Relaxed crystal structures

Rb2TeS (R3m), relaxed in r2SCAN+rVV10:
{"group": "R3m", "cell": {"a": 5.49, "c": 17.968}, "sites": [["Rb", "3a", 0, 0, 0.3757], ["Rb", "3a", 0, 0, 0.5823], ["Te", "3a", 0, 0, 0.134], ["S", "3a", 0, 0, -0.0039]]}

RbLi2Te (R3m), relaxed in r2SCAN+rVV10:
{"group": "R3m", "cell": {"a": 4.658, "c": 20.539}, "sites": [["Rb", "3a", 0, 0, 0.1656], ["Li", "3a", 0, 0, 0.3549], ["Li", "3a", 0, 0, 0.6585], ["Te", "3a", 0, 0, -0.0356]]}

K2LiTe (R3m), relaxed in r2SCAN+rVV10:
{"group": "R3m", "cell": {"a": 4.691, "c": 27.072}, "sites": [["K", "3a", 0, 0, 0.4292], ["K", "3a", 0, 0, 0.247], ["Li", "3a", 0, 0, 0.6715], ["Te", "3a", 0, 0, 0.005]]}

RbSbTeSe (R3m), relaxed in r2SCAN+rVV10:
{"group": "R3m", "cell": {"a": 4.336, "c": 24.695}, "sites": [["Rb", "3a", 0, 0, 0], ["Sb", "3a", 0, 0, 0.4877], ["Te", "3a", 0, 0, 0.2259], ["Se", "3a", 0, 0, 0.7589]]}

KInTe2 (R3m), relaxed in r2SCAN+rVV10:
{"group": "R3m", "cell": {"a": 4.595, "c": 25.429}, "sites": [["K", "3a", 0, 0, 0.2343], ["In", "3a", 0, 0, 0.7217], ["Te", "3a", 0, 0, 0.0028], ["Te", "3a", 0, 0, 0.8242]]}

RbTe2Se (R3m), relaxed in r2SCAN+rVV10:
{"group": "R3m", "cell": {"a": 4.596, "c": 23.074}, "sites": [["Rb", "3a", 0, 0, 0], ["Te", "3a", 0, 0, 0.4849], ["Te", "3a", 0, 0, 0.2208], ["Se", "3a", 0, 0, 0.7613]]}

KNa2Te (R3m), relaxed in r2SCAN+rVV10:
{"group": "R3m", "cell": {"a": 5.162, "c": 19.895}, "sites": [["K", "3a", 0, 0, 0.2154], ["Na", "3a", 0, 0, 0.4237], ["Na", "3a", 0, 0, 0.6581], ["Te", "3a", 0, 0, 0.0277]]}

CsSbTeSe (R3m), relaxed in r2SCAN+rVV10:
{"group": "R3m", "cell": {"a": 4.351, "c": 25.898}, "sites": [["Cs", "3a", 0, 0, 0], ["Sb", "3a", 0, 0, 0.4882], ["Te", "3a", 0, 0, 0.2228], ["Se", "3a", 0, 0, 0.7626]]}
